Relaxed structures from a DFT study of an N dangling bond (backed by three Ga) near the interface of SiO2 on GaN(1-100)

They can include metastable forms and reference structures, such as a clean host or a free molecule. Learned potentials proposed many of the starting structures, and made any amorphous part.

A periodic cell (Ga80H3N80O70Si35, charge -1), relaxed in r2SCAN:
268
Lattice="12.7344 0 0 0 10.3688 0 -0.7418 0.9081 25.2844" pbc="T T T"
N 10.887 4.701 0.415
Ga 10.92 2.732 0.597
N 4.581 4.831 0.639
Ga 1.396 8.009 0.598
N 10.851 9.883 0.645
N 1.462 10.016 0.6
Ga 1.409 2.881 0.678
N 7.716 4.607 0.703
N 1.399 4.737 0.74
Ga 10.942 7.926 0.662
Ga 7.74 8.007 0.703
Ga 4.582 2.878 0.807
Ga 4.542 8.043 0.811
N 4.626 10 0.836
Ga 7.734 2.695 0.949
N 7.7 9.978 0.91
Ga 12.556 5.4 1.438
Ga 12.531 0.238 1.491
Ga 9.353 5.354 1.547
N 12.507 2.172 1.576
Ga 2.903 5.447 1.564
N 9.343 7.306 1.635
N 12.548 7.372 1.593
Ga 9.353 0.209 1.724
Ga 2.979 0.277 1.69
N 2.991 2.211 1.69
N 9.406 2.152 1.73
Ga 6.161 5.416 1.657
N 2.924 7.411 1.678
N 6.162 7.361 1.693
Ga 6.146 0.262 1.841
N 6.116 2.2 1.838
Ga 12.514 2.832 3.399
N 9.345 4.77 3.428
N 12.484 4.786 3.387
Ga 12.534 7.995 3.418
N 12.528 9.962 3.381
Ga 9.376 2.818 3.521
Ga 2.966 2.86 3.49
N 2.991 4.808 3.469
N 6.157 4.796 3.506
Ga 2.94 8.011 3.495
Ga 6.157 7.994 3.525
Ga 9.352 7.966 3.467
N 9.352 9.925 3.531
N 2.966 9.971 3.506
Ga 6.147 2.847 3.609
N 6.15 9.943 3.619
Ga 1.351 5.413 4.327
Ga 1.352 0.247 4.364
Ga 10.969 0.221 4.376
N 1.357 2.2 4.381
N 10.963 2.175 4.418
Ga 4.547 5.438 4.407
Ga 7.77 5.418 4.39
Ga 10.945 5.416 4.353
N 1.355 7.371 4.419
N 4.543 7.386 4.435
N 7.763 7.363 4.43
N 10.954 7.368 4.399
Ga 4.535 0.244 4.454
Ga 7.771 0.225 4.452
N 4.538 2.196 4.466
N 7.777 2.183 4.455
Ga 1.361 2.835 6.208
Ga 10.941 2.829 6.233
N 1.363 4.789 6.205
N 7.761 4.784 6.242
N 10.929 4.784 6.219
Ga 1.369 8.013 6.243
Ga 10.955 8.007 6.231
N 1.367 9.97 6.218
N 10.95 9.961 6.23
Ga 4.551 2.841 6.271
Ga 7.767 2.83 6.271
N 4.564 4.794 6.258
Ga 4.545 8.016 6.265
Ga 7.758 8.008 6.258
N 4.545 9.966 6.281
N 7.759 9.96 6.283
Ga 2.949 5.43 7.135
Ga 12.517 5.424 7.144
N 2.948 2.194 7.151
N 6.163 2.195 7.172
N 9.357 2.191 7.191
N 12.519 2.19 7.161
Ga 6.166 5.427 7.155
Ga 9.355 5.42 7.158
N -0.2 7.377 7.21
N 2.951 7.383 7.208
N 6.148 7.378 7.176
N 9.364 7.373 7.165
Ga -0.206 10.604 7.154
Ga 2.945 10.609 7.158
Ga 6.149 10.607 7.16
Ga 9.364 10.605 7.156
Ga -0.226 2.836 8.978
Ga 2.957 2.838 8.964
Ga 6.165 2.841 8.992
Ga 9.342 2.834 9.021
N -0.223 4.792 8.998
N 2.952 4.795 8.979
N 6.171 4.794 9.004
N 9.35 4.784 9.008
Ga 6.142 8.017 9.006
Ga 9.369 8.017 8.987
N -0.207 9.965 8.995
N 2.953 9.97 8.996
N 6.144 9.967 8.99
N 9.352 9.972 8.996
Ga -0.182 8.016 9.053
Ga 2.953 8.025 9.054
N 1.367 2.177 9.864
N 4.563 2.186 9.868
N 10.932 2.2 9.947
Ga 4.556 5.441 9.875
Ga 7.767 5.407 9.939
Ga 1.367 5.455 9.908
N 7.763 7.36 9.867
Ga 1.376 10.582 9.934
Ga 4.548 10.595 9.906
Ga 7.737 10.625 9.875
Ga 10.945 10.61 9.909
N 7.74 2.212 9.959
Ga 10.929 5.413 9.95
N 4.547 7.391 9.985
N 10.951 7.367 9.956
N 1.398 7.4 10.085
Ga 1.374 2.872 11.635
Ga 7.772 8.037 11.646
Ga 4.548 2.848 11.661
N 1.357 4.834 11.723
N 4.559 4.805 11.684
N 4.529 9.961 11.731
N 7.72 9.981 11.679
N 10.946 9.955 11.73
Ga 7.712 2.836 11.814
Ga 10.939 2.85 11.778
N 7.785 4.778 11.806
N 10.905 4.797 11.808
Ga 4.572 8.026 11.844
Ga 10.955 8.007 11.772
N 1.382 9.934 11.763
Ga 1.407 8.014 12.011
N 2.947 2.228 12.521
N -0.166 2.148 12.616
N 9.335 2.15 12.649
N 6.248 7.336 12.615
Ga 9.323 10.586 12.596
N 6.086 2.142 12.722
Ga 2.98 5.414 12.655
Ga 6.144 5.38 12.655
N 9.32 7.423 12.655
Ga -0.205 10.547 12.695
Ga 6.131 10.548 12.666
Ga 2.957 10.616 12.719
Ga -0.217 5.37 12.754
Ga 9.343 5.441 12.811
N -0.246 7.324 12.912
N 3.099 7.37 13.111
H 9.364 2.426 13.633
Si 0.033 2.761 14.245
Si 2.891 2.864 14.163
O 5.986 4.411 14.189
O 2.882 4.45 14.159
O 6.094 9.541 14.195
O 9.161 9.778 14.196
H 2.88 10.285 14.196
Si 5.753 2.838 14.325
O -0.19 4.344 14.261
Si 6.371 7.968 14.26
Si 9.217 8.182 14.261
O -0.228 9.618 14.275
Si 12.149 8.077 14.515
O 9.484 5.035 14.589
O 1.505 2.3 14.785
O 4.269 2.354 14.824
Si 3.63 7.481 14.886
O 7.829 7.6 14.897
O 10.604 7.757 14.95
O 5.21 7.08 14.954
O 11.645 1.925 15.055
O 6.672 2.148 15.426
O 3.679 8.919 15.68
O 2.847 6.448 15.846
O 0.168 7.38 15.755
Si 9.374 4.715 16.161
O 7.913 4.134 16.497
Si 11.376 2.293 16.602
O 10.403 3.552 16.612
Si 7.275 2.704 16.813
O 8.254 1.48 17.126
O 9.615 5.887 17.244
O 0.052 2.7 17.261
Si 3.901 9.17 17.285
O 10.779 1.035 17.416
Si 0.102 7.597 17.374
Si 2.789 6.419 17.479
O 0.405 9.178 17.559
O 2.802 10.303 17.657
O 1.248 6.598 17.938
O 3.644 7.71 17.961
O 5.299 9.638 17.984
O 6.301 2.964 18.056
O 3.419 5.094 18.148
Si 9.359 1.091 18.197
O 11.482 7.306 18.184
Si 1.442 9.988 18.485
Si 10.12 6.553 18.624
Si 0.437 2.501 18.818
O 9.02 10.044 18.812
O 0.818 0.961 19.086
O 1.649 3.464 19.123
O 8.938 7.529 19.125
O 9.401 2.271 19.307
Si 3.111 4.028 19.343
O 4.158 2.809 19.373
Si 5.746 2.57 19.514
Si 5.634 9.858 19.587
O 11.941 2.943 19.743
O 1.838 8.977 19.654
O 6.061 1.028 19.824
Si 8.552 8.91 19.846
O 10.438 5.618 19.929
O 6.935 8.984 20.041
Si 10.582 2.41 20.417
O 4.305 9.58 20.489
O 6.394 3.433 20.726
O 3.143 4.688 20.802
Si 2.916 8.785 20.828
O 10.859 0.919 20.931
O 3.323 7.246 20.915
O 8.165 5.346 21.141
O 5.486 5.836 21.211
O 9.422 9.097 21.214
Si 9.766 5.1 21.327
O 10.084 3.513 21.475
Si 6.695 4.801 21.54
Si 3.889 5.897 21.535
O 12.069 9.025 21.744
Si 10.712 9.924 21.788
O 2.066 9.199 22.119
O 10.35 5.781 22.7
Si 0.585 9.341 22.774
O 3.494 5.788 23.104
O 0.322 10.932 23.082
O 6.701 4.672 23.158
O 10.534 10.44 23.299
O 8.211 11.034 23.824
O 2.63 0.888 23.858
O 8.27 6.589 23.933
O 5.431 11.067 23.891
Si 9.881 6.463 24.112
O 5.626 6.806 24.128
O 0.539 8.495 24.129
Si 9.744 1.033 24.292
Si 1.093 1.301 24.273
Si 6.898 5.845 24.257
O 10.076 2.6 24.364
O 0.793 2.856 24.392
Si 4.029 6.611 24.38
O 10.415 7.939 24.363
Si 4.032 1.294 24.514
O 3.487 8.103 24.514
H 7.046 8.714 24.481
Si 6.863 1.165 24.552
O 4.096 2.889 24.553
O 6.963 2.738 24.667

A periodic cell (Ga80H3N80O70Si35, net moment 1 μB), relaxed in r2SCAN:
268
Lattice="12.7344 0 0 0 10.3688 0 -0.7418 0.9081 25.2844" pbc="T T T"
N 10.893 4.709 0.41
Ga 10.908 2.734 0.591
N 4.576 4.845 0.627
Ga 10.93 7.944 0.645
Ga 1.395 8.038 0.602
N 10.852 9.895 0.642
N 1.467 10.032 0.599
Ga 1.407 2.77 0.681
N 7.714 4.615 0.695
Ga 7.741 8.022 0.692
Ga 4.595 2.886 0.801
Ga 4.557 8.066 0.802
N 4.628 10.018 0.827
Ga 7.735 2.704 0.944
N 1.393 4.693 0.866
N 7.702 9.991 0.902
Ga 12.521 0.232 1.495
Ga 9.336 5.368 1.542
Ga 12.459 5.442 1.47
N 12.509 2.18 1.573
Ga 2.992 5.496 1.605
N 9.344 7.316 1.626
N 12.545 7.385 1.587
Ga 9.35 0.217 1.722
Ga 2.99 0.276 1.693
N 2.99 2.225 1.685
N 9.409 2.161 1.725
Ga 6.174 5.43 1.651
N 2.926 7.43 1.675
N 6.164 7.374 1.685
Ga 6.152 0.272 1.838
N 6.115 2.211 1.833
Ga 12.512 2.824 3.411
N 2.98 4.812 3.448
N 9.348 4.778 3.417
N 12.5 4.788 3.358
Ga 12.532 8.009 3.425
N 12.529 9.972 3.375
Ga 9.374 2.825 3.52
Ga 2.97 2.855 3.502
N 6.156 4.805 3.494
Ga 2.943 8.027 3.506
Ga 6.161 8.003 3.523
Ga 9.352 7.974 3.465
N 9.353 9.932 3.524
N 2.968 9.983 3.502
Ga 6.151 2.855 3.608
N 6.151 9.952 3.611
Ga 1.353 5.429 4.341
Ga 10.965 0.225 4.381
Ga 1.354 0.252 4.371
N 1.358 2.208 4.377
N 7.777 2.19 4.448
N 10.964 2.182 4.411
Ga 4.556 5.447 4.409
Ga 7.771 5.425 4.391
Ga 10.94 5.423 4.351
N 1.356 7.38 4.413
N 4.543 7.391 4.427
N 7.765 7.369 4.422
N 10.957 7.372 4.39
Ga 7.773 0.23 4.454
Ga 4.542 0.25 4.459
N 4.54 2.204 4.459
Ga 1.363 2.837 6.217
Ga 10.942 2.83 6.237
N 1.364 4.792 6.193
N 4.561 4.797 6.244
N 7.763 4.787 6.233
N 10.936 4.786 6.202
Ga 10.956 8.01 6.235
N 1.368 9.975 6.213
N 10.951 9.964 6.223
Ga 4.553 2.843 6.275
Ga 7.768 2.833 6.272
Ga 1.371 8.019 6.25
Ga 4.547 8.02 6.269
Ga 7.759 8.012 6.26
N 4.546 9.97 6.276
N 7.76 9.963 6.277
N 2.95 2.196 7.146
Ga 2.951 5.434 7.139
Ga 12.518 5.427 7.148
N 6.164 2.196 7.165
N 9.358 2.193 7.184
N 12.52 2.192 7.156
Ga 6.167 5.429 7.155
Ga 9.357 5.422 7.156
N -0.199 7.379 7.204
N 2.952 7.386 7.202
N 6.149 7.379 7.169
N 9.366 7.374 7.158
Ga -0.206 10.606 7.159
Ga 2.947 10.611 7.163
Ga 6.152 10.608 7.164
Ga 9.364 10.606 7.159
Ga -0.225 2.835 8.982
Ga 2.958 2.837 8.969
Ga 6.166 2.84 8.994
Ga 9.343 2.833 9.023
N -0.221 4.792 8.991
N 2.953 4.794 8.972
N 6.17 4.793 8.994
N 9.353 4.784 8.998
Ga 6.143 8.016 9.009
Ga 9.371 8.016 8.989
N -0.206 9.964 8.991
N 2.954 9.97 8.992
N 6.145 9.966 8.986
N 9.353 9.971 8.991
Ga -0.18 8.016 9.058
Ga 2.955 8.025 9.059
N 1.368 2.176 9.861
N 4.564 2.184 9.865
N 10.933 2.199 9.943
Ga 4.557 5.44 9.877
Ga 7.769 5.406 9.938
Ga 1.368 5.454 9.91
N 7.765 7.358 9.862
Ga 1.378 10.58 9.939
Ga 4.549 10.593 9.91
Ga 7.738 10.623 9.877
Ga 10.946 10.608 9.912
N 7.741 2.21 9.954
Ga 10.93 5.412 9.952
N 4.549 7.39 9.982
N 10.952 7.366 9.952
N 1.399 7.398 10.081
Ga 1.375 2.868 11.638
Ga 7.773 8.033 11.647
Ga 4.55 2.844 11.664
N 1.358 4.831 11.719
N 4.559 4.802 11.68
N 4.529 9.957 11.73
N 7.721 9.978 11.676
N 10.947 9.952 11.728
Ga 7.712 2.833 11.816
Ga 10.94 2.847 11.78
N 7.786 4.775 11.799
N 10.906 4.795 11.803
Ga 4.572 8.023 11.848
Ga 10.957 8.003 11.775
N 1.383 9.931 11.762
Ga 1.41 8.011 12.018
N 2.948 2.225 12.52
N -0.165 2.145 12.614
N 9.336 2.147 12.647
N 6.249 7.332 12.612
Ga 9.324 10.582 12.597
N 6.088 2.139 12.721
Ga 2.981 5.412 12.656
Ga 6.145 5.377 12.655
N 9.32 7.42 12.652
Ga -0.204 10.545 12.697
Ga 6.133 10.545 12.668
Ga 2.959 10.613 12.723
Ga -0.216 5.367 12.754
Ga 9.342 5.438 12.811
N -0.244 7.321 12.911
N 3.099 7.367 13.111
H 9.365 2.421 13.631
Si 0.033 2.758 14.246
Si 2.891 2.862 14.164
O 2.881 4.449 14.159
O 5.99 4.407 14.185
O 6.094 9.537 14.193
O 9.162 9.773 14.195
H 2.883 10.279 14.198
Si 5.755 2.834 14.328
O -0.193 4.34 14.258
Si 6.372 7.964 14.26
Si 9.218 8.178 14.261
O -0.227 9.614 14.274
Si 12.15 8.073 14.518
O 9.471 5.03 14.586
O 1.505 2.296 14.784
O 4.27 2.352 14.822
Si 3.631 7.478 14.893
O 7.829 7.596 14.895
O 10.605 7.75 14.947
O 5.21 7.075 14.951
O 11.644 1.922 15.054
O 6.671 2.142 15.428
O 3.684 8.917 15.686
O 0.169 7.378 15.758
O 2.851 6.446 15.856
Si 9.361 4.712 16.159
O 7.9 4.132 16.502
Si 11.37 2.296 16.6
O 10.387 3.545 16.608
Si 7.276 2.695 16.816
O 8.26 1.475 17.127
O 9.608 5.884 17.243
O 0.043 2.722 17.257
Si 3.897 9.172 17.291
O 10.786 1.037 17.423
Si 0.098 7.593 17.378
Si 2.787 6.42 17.489
O 0.4 9.174 17.566
O 2.797 10.305 17.66
O 1.244 6.595 17.945
O 3.632 7.717 17.974
O 5.291 9.638 18
O 6.307 2.944 18.068
Si 9.362 1.079 18.197
O 3.422 5.102 18.168
O 11.478 7.3 18.187
Si 1.434 9.996 18.482
Si 10.117 6.544 18.622
Si 0.429 2.512 18.811
O 9.029 10.026 18.805
O 0.808 0.972 19.073
O 1.639 3.475 19.13
O 8.937 7.513 19.143
O 9.397 2.242 19.326
Si 3.108 4.019 19.344
O 4.148 2.794 19.36
Si 5.734 2.558 19.517
Si 5.629 9.849 19.602
O 11.935 2.946 19.744
O 1.821 9.006 19.674
Si 8.552 8.903 19.846
O 6.045 1.019 19.853
O 10.436 5.601 19.925
O 6.937 8.98 20.049
Si 10.587 2.397 20.421
O 4.306 9.553 20.513
O 6.37 3.434 20.732
O 3.16 4.653 20.82
Si 2.908 8.766 20.825
O 10.891 0.911 20.946
O 3.291 7.217 20.881
O 8.164 5.333 21.151
O 5.486 5.851 21.216
O 9.419 9.1 21.219
Si 9.765 5.083 21.318
O 10.086 3.499 21.483
Si 6.685 4.801 21.533
Si 3.885 5.89 21.519
O 12.059 8.987 21.77
Si 10.714 9.913 21.789
O 2.066 9.139 22.143
O 10.349 5.771 22.698
Si 0.584 9.289 22.784
O 3.49 5.808 23.098
O 0.324 10.882 23.1
O 6.688 4.683 23.158
O 10.537 10.433 23.305
O 2.637 0.889 23.845
O 8.217 11.051 23.82
O 8.27 6.603 23.938
O 5.434 11.081 23.886
Si 9.879 6.472 24.092
O 5.631 6.829 24.134
Si 6.896 5.856 24.245
O 0.542 8.444 24.154
Si 9.751 1.043 24.281
Si 1.101 1.284 24.256
O 10.096 2.608 24.36
O 0.793 2.85 24.36
Si 4.036 6.634 24.362
O 10.432 7.936 24.363
Si 6.867 1.179 24.543
Si 4.036 1.308 24.5
O 4.079 2.904 24.542
O 3.479 8.116 24.518
H 7.052 8.733 24.469
O 6.962 2.753 24.662

A periodic cell (Ga80H3N80O70Si35, charge +1), relaxed in r2SCAN:
268
Lattice="12.7344 0 0 0 10.3688 0 -0.7418 0.9081 25.2844" pbc="T T T"
N 10.895 4.701 0.417
Ga 10.909 2.728 0.588
N 4.578 4.841 0.632
Ga 10.938 7.933 0.645
Ga 1.395 8.024 0.598
N 10.856 9.885 0.645
N 1.467 10.023 0.603
Ga 1.408 2.814 0.672
N 7.716 4.61 0.7
Ga 7.74 8.02 0.718
Ga 4.595 2.885 0.797
N 1.397 4.701 0.84
Ga 4.549 8.06 0.805
N 4.627 10.012 0.834
Ga 7.736 2.7 0.94
N 7.701 9.982 0.908
Ga 12.526 0.23 1.487
Ga 9.343 5.357 1.538
Ga 12.496 5.42 1.451
N 12.511 2.178 1.575
Ga 6.172 5.423 1.649
Ga 2.959 5.477 1.582
N 9.348 7.308 1.627
N 12.548 7.374 1.593
Ga 9.356 0.213 1.72
Ga 2.986 0.276 1.688
N 2.993 2.225 1.689
N 9.408 2.155 1.726
N 2.925 7.422 1.682
N 6.164 7.37 1.69
Ga 6.15 0.271 1.838
N 6.117 2.207 1.835
Ga 12.514 2.825 3.406
N 9.346 4.777 3.421
N 12.497 4.786 3.378
Ga 12.532 8.005 3.423
N 12.53 9.972 3.377
Ga 9.374 2.825 3.519
Ga 2.966 2.86 3.499
N 2.982 4.812 3.462
N 6.156 4.805 3.498
Ga 2.941 8.025 3.505
Ga 6.159 8.006 3.528
Ga 9.352 7.976 3.467
N 9.353 9.931 3.527
N 2.967 9.984 3.505
Ga 6.151 2.858 3.607
N 6.151 9.952 3.616
Ga 1.351 5.429 4.34
Ga 10.936 5.427 4.349
Ga 10.966 0.225 4.378
Ga 1.352 0.252 4.369
N 1.358 2.208 4.381
N 7.777 2.191 4.449
N 10.965 2.182 4.411
Ga 7.77 5.426 4.389
Ga 4.558 5.452 4.405
N 1.355 7.381 4.418
N 4.544 7.394 4.431
N 7.764 7.37 4.422
N 10.954 7.374 4.392
Ga 7.774 0.233 4.453
Ga 4.54 0.252 4.457
N 4.539 2.206 4.46
Ga 1.361 2.84 6.218
Ga 10.941 2.834 6.235
N 1.364 4.795 6.199
N 4.56 4.8 6.246
N 7.762 4.79 6.234
N 10.936 4.789 6.205
Ga 10.954 8.014 6.236
N 1.367 9.978 6.216
N 10.951 9.967 6.226
Ga 4.552 2.849 6.276
Ga 7.768 2.838 6.272
Ga 1.369 8.022 6.252
Ga 4.546 8.025 6.272
Ga 7.759 8.016 6.26
N 4.545 9.974 6.279
N 7.759 9.966 6.279
N 2.949 2.2 7.147
Ga 2.95 5.439 7.14
Ga 12.516 5.432 7.149
N 6.162 2.2 7.164
N 9.357 2.196 7.182
N 12.519 2.195 7.157
Ga 6.168 5.434 7.155
Ga 9.355 5.427 7.157
N -0.201 7.383 7.205
N 2.952 7.39 7.204
N 6.149 7.383 7.169
N 9.364 7.377 7.158
Ga -0.207 10.61 7.159
Ga 2.946 10.616 7.162
Ga 6.152 10.614 7.162
Ga 9.365 10.61 7.159
Ga -0.227 2.839 8.984
Ga 2.958 2.843 8.971
Ga 6.166 2.846 8.996
Ga 9.343 2.838 9.024
N -0.222 4.795 8.991
N 2.952 4.799 8.973
N 6.169 4.797 8.993
N 9.353 4.787 8.998
Ga 6.143 8.019 9.011
Ga 9.37 8.019 8.991
N -0.205 9.967 8.994
N 2.954 9.973 8.995
N 6.144 9.969 8.986
N 9.353 9.974 8.99
Ga -0.182 8.018 9.061
Ga 2.954 8.027 9.062
N 1.367 2.179 9.86
N 4.564 2.188 9.864
N 10.932 2.201 9.942
Ga 4.557 5.445 9.878
Ga 7.769 5.41 9.941
Ga 1.367 5.458 9.912
N 7.764 7.361 9.862
Ga 1.375 10.587 9.937
Ga 4.551 10.6 9.906
Ga 7.74 10.628 9.877
Ga 10.944 10.612 9.915
N 7.74 2.214 9.952
Ga 10.928 5.415 9.955
N 4.549 7.394 9.98
N 10.951 7.369 9.953
N 1.398 7.402 10.081
Ga 1.37 2.872 11.64
Ga 4.553 2.849 11.667
N 1.357 4.831 11.718
N 4.559 4.804 11.679
Ga 7.773 8.034 11.651
N 4.531 9.958 11.729
N 7.722 9.979 11.673
N 10.946 9.952 11.728
Ga 7.712 2.836 11.819
Ga 10.938 2.85 11.783
N 7.785 4.777 11.798
N 10.906 4.796 11.803
Ga 10.955 8.003 11.78
N 1.384 9.931 11.766
Ga 4.572 8.02 11.852
Ga 1.408 8.007 12.025
N 2.947 2.222 12.516
N -0.167 2.145 12.612
N 9.335 2.148 12.646
N 6.247 7.334 12.613
Ga 9.324 10.585 12.6
N 6.087 2.14 12.72
Ga 2.98 5.413 12.658
Ga 6.145 5.379 12.659
N 9.319 7.422 12.653
Ga -0.211 10.548 12.701
Ga 6.14 10.549 12.67
Ga 2.962 10.622 12.698
Ga -0.218 5.368 12.76
Ga 9.342 5.441 12.817
N -0.245 7.321 12.911
N 3.095 7.369 13.105
H 9.363 2.422 13.632
Si 2.889 2.859 14.166
O 2.877 4.445 14.155
O 5.979 4.406 14.183
O 6.087 9.539 14.188
O 9.153 9.776 14.193
H 2.905 10.256 14.186
Si 0.031 2.753 14.25
Si 5.753 2.832 14.333
O -0.184 4.336 14.257
Si 6.369 7.966 14.264
Si 9.215 8.181 14.265
O -0.214 9.613 14.271
Si 12.152 8.074 14.524
O 9.482 5.032 14.585
O 1.505 2.282 14.776
O 4.267 2.341 14.816
Si 3.623 7.48 14.894
O 7.826 7.597 14.895
O 10.605 7.759 14.945
O 5.203 7.081 14.951
O 11.641 1.917 15.051
O 6.667 2.139 15.43
O 3.669 8.931 15.668
O 2.842 6.447 15.848
O 0.167 7.377 15.761
Si 9.368 4.709 16.161
O 7.905 4.125 16.486
Si 11.372 2.289 16.602
O 10.396 3.544 16.605
Si 7.279 2.693 16.818
O 8.26 1.47 17.123
O 9.608 5.881 17.242
O 0.05 2.708 17.251
Si 3.891 9.183 17.284
O 10.784 1.03 17.42
Si 0.095 7.595 17.384
Si 2.784 6.421 17.485
O 0.394 9.176 17.564
O 2.786 10.31 17.648
O 1.244 6.598 17.945
O 3.634 7.722 17.953
O 5.285 9.649 17.988
O 6.315 2.954 18.069
Si 9.361 1.073 18.195
O 3.421 5.104 18.162
O 11.475 7.3 18.189
Si 1.429 9.997 18.481
Si 10.115 6.541 18.624
Si 0.432 2.51 18.81
O 9.03 10.019 18.801
O 0.809 0.971 19.082
O 1.64 3.476 19.126
O 8.932 7.507 19.143
O 9.395 2.238 19.322
Si 3.109 4.021 19.339
O 4.151 2.798 19.354
Si 5.737 2.562 19.516
Si 5.628 9.854 19.591
O 11.931 2.945 19.735
O 1.826 8.999 19.664
O 6.049 1.022 19.845
Si 8.547 8.898 19.841
O 10.436 5.597 19.926
O 6.932 8.98 20.039
Si 10.585 2.395 20.415
O 4.305 9.56 20.503
O 6.369 3.433 20.737
O 3.163 4.658 20.814
Si 2.91 8.771 20.818
O 10.888 0.912 20.949
O 3.296 7.224 20.889
O 8.165 5.333 21.158
O 5.491 5.855 21.22
O 9.415 9.096 21.216
Si 9.765 5.077 21.316
O 10.085 3.494 21.483
Si 6.686 4.801 21.534
Si 3.889 5.892 21.516
O 12.06 8.989 21.762
Si 10.711 9.908 21.78
O 2.067 9.152 22.135
O 10.347 5.763 22.703
Si 0.585 9.296 22.772
O 3.504 5.802 23.099
O 0.321 10.887 23.099
O 6.689 4.688 23.165
O 10.537 10.417 23.304
O 8.216 11.029 23.829
O 2.637 0.88 23.852
O 5.436 11.064 23.894
O 8.274 6.614 23.957
Si 9.885 6.464 24.093
O 0.542 8.457 24.148
Si 6.899 5.86 24.248
O 5.636 6.841 24.153
Si 9.753 1.027 24.278
Si 1.101 1.277 24.258
O 10.094 2.593 24.365
O 0.796 2.841 24.38
Si 4.037 6.631 24.362
O 10.445 7.925 24.37
Si 6.868 1.169 24.543
Si 4.038 1.298 24.502
O 4.09 2.893 24.548
O 3.474 8.112 24.523
H 7.074 8.722 24.485
O 6.968 2.742 24.662
